Relaxed structures from a DFT study of an ordered monolayer of the aminosilane C14H16F17NSi (O-H* + R-SiMe2(NMe2) → O-SiMe2R* + HNMe2, R = 1H,1H,2H,2H-perfluorodecyl) on α-quartz SiO2(0001) with 9.7 geminal silanols per nm²

They can include metastable forms, forms that only their symmetry keeps from distorting, and reference structures, such as a clean host or a free molecule. Many lattices were held, and may come from another functional. Learned potentials proposed many of the starting structures, and made any amorphous part.

A slab (24 C, 34 F, 38 H, 60 O and 27 Si atoms), relaxed in rev-vdW-DF2 with the first 40 atoms held:
183
Lattice="6.4392 -11.153 0 8.2789 1.5933 0 0 0 48" pbc="T T F"
H 6.443 -10.45 1.009
O 6.738 -9.525 1
H 10.122 -7.263 1.009
O 10.417 -6.338 1
H 5.523 -5.67 1.009
O 5.818 -4.745 1
H 9.203 -2.483 1.009
O 9.497 -1.558 1
H 4.603 -0.89 1.009
O 4.898 0.035 1
H 8.474 -9.554 1.192
H 12.153 -6.367 1.192
H 7.554 -4.774 1.192
H 2.955 -3.181 1.192
H 6.634 0.006 1.192
O 9.381 -9.286 1.441
O 4.781 -7.693 1.441
O 8.461 -4.506 1.441
O 3.861 -2.913 1.441
O 7.541 0.274 1.441
Si 10.546 -10.185 2.098
Si 5.946 -8.591 2.098
Si 9.626 -5.405 2.098
Si 5.026 -3.812 2.098
Si 8.706 -0.625 2.098
O 11.517 -9.046 2.697
O 6.917 -7.453 2.697
O 10.597 -4.266 2.697
O 5.997 -2.673 2.697
O 1.398 -1.08 2.697
O 5.57 -9.615 3.291
O 9.25 -6.429 3.291
O 4.65 -4.835 3.291
O 8.33 -1.649 3.291
O 3.73 -0.056 3.291
Si 12.584 -8.82 3.89
Si 7.984 -7.227 3.89
Si 3.385 -5.634 3.89
Si 7.064 -2.447 3.89
Si 2.465 -0.854 3.89
O 8.495 -8.643 4.505
O 12.149 -5.473 4.491
O 7.553 -3.864 4.515
O 2.947 -2.288 4.476
O 6.615 0.895 4.481
O 11.899 -8.012 5.122
O 7.276 -6.393 5.105
O 10.994 -3.216 5.126
O 6.346 -1.623 5.107
O 1.793 -0.028 5.117
Si 8.183 -9.677 5.726
Si 11.842 -6.504 5.714
Si 7.251 -4.896 5.742
Si 2.668 -3.298 5.721
Si 6.299 -0.116 5.717
O 6.682 -9.464 6.317
O 10.356 -6.316 6.343
O 5.803 -4.636 6.438
O 9.471 -1.502 6.381
O 4.854 0.145 6.418
O 9.267 -9.441 6.924
O 4.666 -7.872 6.894
O 8.382 -4.687 6.898
O 3.798 -3.011 6.86
O 7.427 0.113 6.865
Si 6.001 -8.575 7.497
Si 9.689 -5.416 7.525
Si 8.758 -0.551 7.497
Si 10.575 -10.135 7.599
Si 5.091 -3.692 7.567
O 7.066 -7.467 8.015
O 10.792 -4.33 8.019
O 1.5 -0.975 7.966
O 6.154 -2.6 8.143
O 11.6 -9.02 8.2
O 5.622 -9.493 8.788
O 9.293 -6.312 8.827
O 8.368 -1.385 8.846
O 4.62 -4.553 8.864
O 3.717 0.101 8.88
Si 8.001 -7.179 9.328
Si 3.419 -5.546 9.321
Si 2.43 -0.806 9.306
Si 12.632 -8.704 9.418
Si 7.183 -2.365 9.392
O 7.994 -3.685 9.925
O 3.059 -2.182 9.863
O 4.274 -6.767 9.995
O 8.587 -8.454 10.118
H 12.188 -6.092 10.105
H 7.569 -4.578 10.101
H 2.596 -3.017 10.112
H 8.201 -9.359 10.234
O 6.89 1.159 10.155
H 6.138 -6.335 10.295
O 7.115 -6.168 10.304
H 9.732 -3.415 10.28
H 6.494 0.264 10.283
O 10.698 -3.191 10.394
H 0.567 -0.158 10.407
O 1.532 0.054 10.405
O 11.915 -7.711 10.509
O 6.411 -1.62 10.633
H 5.035 -4.352 11.624
H 3.992 -0.489 11.867
H 5.923 -8.743 12.043
H 10.581 -5.353 12.109
Si 11.768 -7.555 12.196
H 9.432 -6.735 12.172
H 6.725 -4.484 12.193
Si 5.886 -2.089 12.185
C 5.775 -3.95 12.334
H 3.429 -2.076 12.411
H 10.411 -9.572 12.548
C 10.394 -6.347 12.547
C 4.223 -1.326 12.537
H 12.155 -9.971 12.56
H 9.003 -2.367 12.66
C 5.17 -8.523 12.822
C 11.404 -9.236 12.884
H 5.153 -7.425 12.935
H 7.469 -0.409 13.129
H 5.408 -4.186 13.346
C 7.164 -1.432 13.415
F 7.889 -9.174 13.47
H 10.297 -6.215 13.639
C 8.4 -2.323 13.582
H 4.181 -0.956 13.571
F 2.8 -4.737 13.813
H 8.112 -3.359 13.832
H 11.397 -9.223 13.982
C 5.602 -9.194 14.136
H 13.826 -8.698 14.053
F 1.573 -2.193 14.384
H 6.644 -1.341 14.387
C 7.029 -8.853 14.511
F 7.167 -7.498 14.743
C 9.303 -1.833 14.697
H 13.235 -7.306 14.982
C 10.482 -2.802 15.003
F 9.621 -10.538 15.091
F 4.133 -3.014 15.223
F 9.574 -8.365 15.605
F 9.957 -3.943 15.56
F 7.15 -10.923 15.693
F 4.409 -5.964 15.661
C 7.547 -9.615 15.777
C 9.102 -9.604 15.947
F 8.59 -1.672 15.869
F 6.436 -4.387 15.966
C 3.321 -3.845 15.952
F 11.82 -9.471 16.492
C 4.209 -4.975 16.587
F 6.965 -9.066 16.889
F 2.761 -3.123 16.961
F 4.894 -0.431 16.978
C 5.619 -4.466 17.061
F 8.405 -5.916 17.17
C 9.635 -9.944 17.377
C 4.735 0.863 17.382
F 5.488 -3.223 17.603
F 3.539 -5.498 17.654
F 7.488 0.467 17.695
F 6.001 -6.7 17.819
F 2.51 0.135 17.865
C 6.285 -5.402 18.129
F 8.171 -3.925 18.132
F 9.421 -8.872 18.194
C 7.841 -5.248 18.216
C 5.421 1.042 18.778
C 6.822 0.336 18.88
F 12.023 -8.774 19.009
F 6.627 -0.988 19.133
F 5.745 -5.113 19.35
F 9.804 -5.902 19.385
C 8.464 -5.812 19.536
F 6.346 -10.6 19.688
F 4.603 0.525 19.741
F 7.97 -7.042 19.806
C 7.746 0.909 20.003
F 8.817 0.098 20.146
F 8.203 -4.996 20.579
F 7.075 0.961 21.178

A slab (24 C, 34 F, 38 H, 60 O and 27 Si atoms), relaxed in rev-vdW-DF2 with the first 40 atoms held:
183
Lattice="6.4392 -11.153 0 8.2789 1.5933 0 0 0 48" pbc="T T F"
H 6.443 -10.45 1.009
O 6.738 -9.525 1
H 10.122 -7.263 1.009
O 10.417 -6.338 1
H 5.523 -5.67 1.009
O 5.818 -4.745 1
H 9.203 -2.483 1.009
O 9.497 -1.558 1
H 4.603 -0.89 1.009
O 4.898 0.035 1
H 8.474 -9.554 1.192
H 12.153 -6.367 1.192
H 7.554 -4.774 1.192
H 2.955 -3.181 1.192
H 6.634 0.006 1.192
O 9.381 -9.286 1.441
O 4.781 -7.693 1.441
O 8.461 -4.506 1.441
O 3.861 -2.913 1.441
O 7.541 0.274 1.441
Si 10.546 -10.185 2.098
Si 5.946 -8.591 2.098
Si 9.626 -5.405 2.098
Si 5.026 -3.812 2.098
Si 8.706 -0.625 2.098
O 11.517 -9.046 2.697
O 6.917 -7.453 2.697
O 10.597 -4.266 2.697
O 5.997 -2.673 2.697
O 1.398 -1.08 2.697
O 5.57 -9.615 3.291
O 9.25 -6.429 3.291
O 4.65 -4.835 3.291
O 8.33 -1.649 3.291
O 3.73 -0.056 3.291
Si 12.584 -8.82 3.89
Si 7.984 -7.227 3.89
Si 3.385 -5.634 3.89
Si 7.064 -2.447 3.89
Si 2.465 -0.854 3.89
O 8.483 -8.655 4.478
O 12.099 -5.491 4.476
O 7.548 -3.873 4.496
O 2.966 -2.273 4.511
O 6.637 0.907 4.491
O 11.879 -8.013 5.119
O 7.294 -6.407 5.111
O 11.01 -3.219 5.131
O 6.375 -1.611 5.121
O 1.784 -0.026 5.118
Si 8.195 -9.669 5.72
Si 11.806 -6.505 5.716
Si 7.257 -4.906 5.723
Si 2.693 -3.309 5.739
Si 6.362 -0.103 5.738
O 6.72 -9.435 6.373
O 10.346 -6.319 6.414
O 5.779 -4.704 6.368
O 9.494 -1.539 6.393
O 4.941 0.169 6.478
O 4.665 -7.825 6.844
O 9.328 -9.414 6.859
O 8.374 -4.657 6.881
O 3.814 -3.075 6.907
O 7.527 0.127 6.855
Si 6.007 -8.471 7.477
Si 8.816 -0.586 7.524
Si 10.63 -10.044 7.592
Si 9.645 -5.398 7.567
Si 5.115 -3.809 7.552
O 7.028 -7.301 7.949
O 1.652 -1.117 8.034
O 10.733 -4.301 8.082
O 6.229 -2.766 8.106
O 11.638 -8.897 8.165
O 5.609 -9.293 8.828
O 4.682 -4.7 8.846
O 8.374 -1.448 8.842
O 9.184 -6.199 8.907
O 3.761 0.217 8.886
Si 7.946 -7.197 9.315
Si 12.714 -8.683 9.381
Si 3.386 -5.531 9.362
Si 7.092 -2.289 9.399
Si 2.542 -0.751 9.355
O 8.699 -8.566 9.737
O 7.096 1.121 9.809
O 3.384 -1.976 10.045
H 8.243 -9.352 10.119
H 6.63 0.276 10.07
O 4.052 -6.77 10.192
H 9.8 -3.001 10.202
H 11.948 -6.072 10.343
O 7.751 -3.437 10.349
H 2.987 -2.858 10.276
O 10.774 -2.93 10.338
H 5.146 -1.496 10.257
O 6.122 -1.302 10.307
H 0.566 -0.174 10.266
H 6.037 -6.594 10.356
O 1.533 0.016 10.408
O 7.006 -6.613 10.523
O 12.005 -7.978 10.682
H 8.752 -1.326 11.883
H 9.748 -9.893 12.049
H 10.003 -4.658 12.027
Si 7.761 -3.599 12.047
H 8.702 -5.89 12.071
H 5.666 -4.928 12.249
Si 11.754 -8.435 12.304
H 9.266 -8.195 12.277
H 5.335 -3.169 12.314
H 6.151 0.37 12.348
H 13.96 -9.65 12.482
C 9.021 -4.913 12.456
C 9.99 -8.962 12.585
C 6.03 -3.963 12.634
C 8.365 -1.926 12.728
C 12.913 -9.822 12.778
H 5.878 -7.864 12.88
H 11.702 -6.019 12.985
F 2.349 -1.694 13.036
H 7.502 -1.365 13.123
C 12.134 -6.946 13.397
H 9.147 -4.999 13.548
H 10.3 -2.651 13.467
H 9.852 -9.152 13.663
C 5.343 -8.342 13.717
H 5.996 -4.007 13.734
C 9.457 -2.028 13.804
H 5.848 -9.303 13.919
H 6.456 1.219 13.874
F 7.741 -7.021 14.22
C 1.747 -2.26 14.15
H 11.582 -7.15 14.334
F 4.556 -0.911 14.428
F 9.027 0.201 14.547
H 9.068 -2.475 14.734
F 5 -6.226 14.781
C 5.537 -7.492 14.956
F 3.698 -3.306 15.031
C 2.816 -2.287 15.287
F 2.802 0.104 15.345
C 7.034 -7.326 15.355
C 3.641 -0.968 15.448
F 7.489 -8.53 15.833
F 7.234 -4.999 15.805
F 11.628 -9.881 15.996
F 4.885 -8.051 16.037
F 9.669 -6.754 16.074
F 6.642 -0.417 16.086
C 7.35 -6.224 16.415
F 2.179 -2.557 16.47
F 9.702 -4.19 16.554
C 5.599 0.189 16.729
F 14.131 -9.141 16.847
C 4.415 -0.838 16.811
C 8.792 -6.335 17.037
F 4.926 -2.055 17.161
F 6.448 -6.294 17.431
F 3.831 -5.241 17.597
C 9.316 -4.972 17.61
F 3.54 -0.43 17.775
F 8.764 -7.26 18.038
C 7.552 1.339 18.029
F 8.46 0.325 18.072
C 6.109 0.722 18.112
F 11.344 -6.124 18.15
F 8.298 -4.348 18.271
F 11.678 -9.476 18.556
C 10.53 -5.126 18.596
C 11.376 -3.816 18.731
F 10.526 -2.755 18.876
F 5.372 -9.253 19.04
F 6.129 -0.306 19.009
F 7.382 -10.122 19.12
C 6.061 -10.404 19.176
F 10.046 -5.469 19.826
F 4.905 -4.322 19.814
C 4.083 -5.389 19.944
F 4.83 -6.515 19.972
F 14.059 -9.357 20.382
F 3.414 -5.275 21.111

A slab (24 C, 34 F, 38 H, 60 O and 27 Si atoms), relaxed in rev-vdW-DF2 with the first 40 atoms held:
183
Lattice="6.4392 -11.153 0 8.2789 1.5933 0 0 0 48" pbc="T T F"
H 6.443 -10.45 1.009
O 6.738 -9.525 1
H 10.122 -7.263 1.009
O 10.417 -6.338 1
H 5.523 -5.67 1.009
O 5.818 -4.745 1
H 9.203 -2.483 1.009
O 9.497 -1.558 1
H 4.603 -0.89 1.009
O 4.898 0.035 1
H 8.474 -9.554 1.192
H 12.153 -6.367 1.192
H 7.554 -4.774 1.192
H 2.955 -3.181 1.192
H 6.634 0.006 1.192
O 9.381 -9.286 1.441
O 4.781 -7.693 1.441
O 8.461 -4.506 1.441
O 3.861 -2.913 1.441
O 7.541 0.274 1.441
Si 10.546 -10.185 2.098
Si 5.946 -8.591 2.098
Si 9.626 -5.405 2.098
Si 5.026 -3.812 2.098
Si 8.706 -0.625 2.098
O 11.517 -9.046 2.697
O 6.917 -7.453 2.697
O 10.597 -4.266 2.697
O 5.997 -2.673 2.697
O 1.398 -1.08 2.697
O 5.57 -9.615 3.291
O 9.25 -6.429 3.291
O 4.65 -4.835 3.291
O 8.33 -1.649 3.291
O 3.73 -0.056 3.291
Si 12.584 -8.82 3.89
Si 7.984 -7.227 3.89
Si 3.385 -5.634 3.89
Si 7.064 -2.447 3.89
Si 2.465 -0.854 3.89
O 8.489 -8.645 4.508
O 12.155 -5.472 4.487
O 7.553 -3.867 4.508
O 2.941 -2.291 4.473
O 6.612 0.897 4.487
O 11.896 -8.009 5.118
O 7.28 -6.393 5.106
O 10.993 -3.218 5.127
O 6.356 -1.62 5.112
O 1.792 -0.033 5.119
Si 8.179 -9.682 5.727
Si 11.845 -6.501 5.711
Si 7.255 -4.895 5.738
Si 2.664 -3.299 5.72
Si 6.311 -0.115 5.727
O 6.679 -9.481 6.324
O 10.361 -6.302 6.34
O 5.804 -4.64 6.431
O 9.472 -1.506 6.394
O 4.866 0.133 6.435
O 9.266 -9.453 6.922
O 4.672 -7.87 6.889
O 8.389 -4.675 6.89
O 3.799 -3.005 6.853
O 7.45 0.125 6.866
Si 6.003 -8.575 7.494
Si 9.697 -5.398 7.522
Si 5.099 -3.68 7.55
Si 8.769 -0.551 7.514
Si 10.575 -10.139 7.604
O 7.079 -7.472 7.996
O 10.806 -4.316 8.019
O 1.536 -1.007 8.003
O 6.168 -2.583 8.101
O 11.596 -9.008 8.18
O 5.611 -9.476 8.797
O 9.297 -6.297 8.819
O 4.627 -4.515 8.863
O 8.355 -1.372 8.864
O 3.722 0.116 8.9
Si 8.008 -7.171 9.311
Si 3.429 -5.512 9.319
Si 12.603 -8.671 9.412
Si 7.175 -2.376 9.374
Si 2.438 -0.785 9.356
O 8.001 -3.695 9.882
O 4.289 -6.726 10
O 3.059 -2.111 10.028
O 8.601 -8.441 10.104
H 12.207 -6.056 10.093
H 7.574 -4.584 10.074
H 8.203 -9.343 10.227
H 2.626 -2.981 10.205
O 6.833 1.196 10.185
H 6.132 -6.334 10.267
O 7.11 -6.167 10.279
H 9.743 -3.38 10.282
H 6.422 0.307 10.283
O 10.708 -3.152 10.382
H 0.558 -0.108 10.421
O 1.517 0.118 10.403
O 11.867 -7.652 10.466
O 6.362 -1.692 10.622
H 5.322 -4.476 11.757
H 10.478 -5.278 12.049
H 5.751 -8.639 12.08
Si 11.609 -7.512 12.141
H 9.288 -6.628 12.055
Si 6.155 -2.189 12.236
H 10.242 -9.547 12.289
H 7.024 -4.586 12.292
H 8.517 -1.667 12.33
C 6.077 -4.049 12.439
H 4.257 -0.555 12.45
H 11.978 -9.922 12.524
C 10.251 -6.276 12.457
H 3.741 -2.238 12.645
C 11.177 -9.204 12.76
C 4.983 -8.518 12.866
C 4.544 -1.522 12.877
H 4.944 -7.439 13.094
C 7.719 -1.534 13.086
H 7.658 -0.447 13.27
F 7.685 -9.333 13.401
H 5.723 -4.258 13.464
F 10.303 -2.757 13.537
H 10.134 -6.164 13.551
H 11.03 -9.209 13.847
H 13.597 -8.805 13.934
H 4.593 -1.415 13.972
C 5.411 -9.315 14.108
H 7.888 -3.348 14.318
C 8.128 -2.275 14.373
C 6.856 -9.053 14.478
C 9.623 -2.178 14.602
F 1.75 -2.455 14.668
F 7.05 -7.724 14.798
F 2.984 0.373 14.87
H 13.068 -7.48 14.988
F 3.686 -5.813 15.145
H 7.614 -1.869 15.261
F 4.047 -3.637 15.422
F 0.504 -0.06 15.479
F 9.396 -8.682 15.64
C 7.365 -9.924 15.674
C 8.919 -9.951 15.833
C 3.403 -4.728 15.933
C 10.133 -2.887 15.894
F 9.512 -4.105 16.007
F 11.633 -9.91 16.313
F 6.141 -5.119 16.344
F 4.711 -0.907 16.606
F 6.796 -9.463 16.832
F 9.774 -2.125 16.977
F 5.22 -7.011 17.07
C 4.568 0.345 17.136
C 9.468 -10.462 17.207
C 5.393 -5.684 17.34
F 7.34 -0.014 17.311
C 3.979 -4.997 17.366
F 8.017 -6.681 17.634
F 2.348 -0.433 17.574
F 11.398 -4.216 18.046
F 4.08 -3.804 18.024
F 9.274 -9.497 18.152
C 6.71 -0.307 18.489
C 5.298 0.381 18.519
F 6.539 -1.655 18.566
C 6.185 -5.549 18.686
C 7.363 -6.572 18.83
F 6.697 -4.287 18.761
F 11.894 -9.468 18.894
F 6.85 -7.786 19.174
F 4.525 -0.257 19.444
F 9.153 -5.118 19.513
F 8.083 1.397 19.484
F 8.746 -0.686 19.645
C 7.666 0.125 19.647
F 5.322 -5.737 19.728
C 8.424 -6.181 19.91
F 9.26 -7.227 20.099
F 7.036 0.013 20.84
F 7.818 -5.891 21.084
